Relaxed crystal structures

TaOs3C (Pm-3m), relaxed in r2SCAN:
{"group": "Pm-3m", "cell": {"a": 4.057}, "sites": [["Os", "3c", 0, 0.5, 0.5], ["Ta", "1a", 0, 0, 0], ["C", "1b", 0.5, 0.5, 0.5]]}

TaW3C (P4/mmm), relaxed in r2SCAN:
{"group": "P4/mmm", "cell": {"a": 3.197, "c": 7.031}, "sites": [["C", "1a", 0, 0, 0], ["Ta", "1c", 0.5, 0.5, 0], ["W", "2g", 0, 0, 0.2871], ["W", "1d", 0.5, 0.5, 0.5]]}

WRe3C (P-6m2), relaxed in r2SCAN:
{"group": "P-6m2", "cell": {"a": 2.821, "c": 18.997}, "sites": [["C", "1e", "2/3", "1/3", 0], ["W", "2h", "1/3", "2/3", 0.0748], ["Re", "2i", "2/3", "1/3", 0.1983], ["Re", "2h", "1/3", "2/3", 0.3109], ["Re", "2i", "2/3", "1/3", 0.4265], ["C", "1d", "1/3", "2/3", 0.5]]}

VRe3C (P63/mmc), relaxed in r2SCAN:
{"group": "P6_3/mmc", "cell": {"a": 2.814, "c": 36.507}, "sites": [["C", "2a", 0, 0, 0], ["V", "4f", "1/3", "2/3", 0.0318], ["Re", "4f", "2/3", "1/3", 0.0922], ["Re", "4f", "1/3", "2/3", 0.1519], ["Re", "4f", "2/3", "1/3", 0.2118], ["C", "2c", "1/3", "2/3", 0.25]]}

TaW3C (P4/nmm), no spin, relaxed in r2SCAN:
{"group": "P4/nmm", "origin": 2, "cell": {"a": 3.167, "c": 28.021}, "sites": [["Ta", "2c", 0.25, 0.25, 0.0413], ["C", "2c", 0.25, 0.25, 0.9601], ["C", "2c", 0.25, 0.25, 0.1167], ["Ta", "2c", 0.25, 0.25, 0.8801], ["W", "2c", 0.25, 0.25, 0.191], ["W", "2c", 0.25, 0.25, 0.7553], ["W", "2c", 0.25, 0.25, 0.3023], ["W", "2c", 0.25, 0.25, 0.6417], ["W", "2c", 0.25, 0.25, 0.4151], ["W", "2c", 0.25, 0.25, 0.5283]]}

TaW3C (P4/nmm), no spin, relaxed in r2SCAN:
{"group": "P4/nmm", "origin": 2, "cell": {"a": 3.175, "c": 14.015}, "sites": [["C", "2c", 0.25, 0.25, 0.0743], ["Ta", "2c", 0.25, 0.25, 0.9208], ["W", "2c", 0.25, 0.25, 0.224], ["W", "2c", 0.25, 0.25, 0.6711], ["W", "2c", 0.25, 0.25, 0.4452]]}

Ta3OsC (P4/nmm), relaxed in r2SCAN:
{"group": "P4/nmm", "origin": 2, "cell": {"a": 3.15, "c": 29.183}, "sites": [["Ta", "2c", 0.25, 0.25, 0.04], ["C", "2c", 0.25, 0.25, 0.9618], ["C", "2c", 0.25, 0.25, 0.114], ["Ta", "2c", 0.25, 0.25, 0.8866], ["Ta", "2c", 0.25, 0.25, 0.1867], ["Os", "2c", 0.25, 0.25, 0.7545], ["Ta", "2c", 0.25, 0.25, 0.2987], ["Ta", "2c", 0.25, 0.25, 0.6406], ["Os", "2c", 0.25, 0.25, 0.4148], ["Ta", "2c", 0.25, 0.25, 0.5295]]}

TaW3C (P4/nmm), relaxed in r2SCAN:
{"group": "P4/nmm", "origin": 2, "cell": {"a": 3.167, "c": 28.021}, "sites": [["Ta", "2c", 0.25, 0.25, 0.0413], ["C", "2c", 0.25, 0.25, 0.9601], ["C", "2c", 0.25, 0.25, 0.1167], ["Ta", "2c", 0.25, 0.25, 0.8801], ["W", "2c", 0.25, 0.25, 0.191], ["W", "2c", 0.25, 0.25, 0.7553], ["W", "2c", 0.25, 0.25, 0.3023], ["W", "2c", 0.25, 0.25, 0.6417], ["W", "2c", 0.25, 0.25, 0.4151], ["W", "2c", 0.25, 0.25, 0.5283]]}
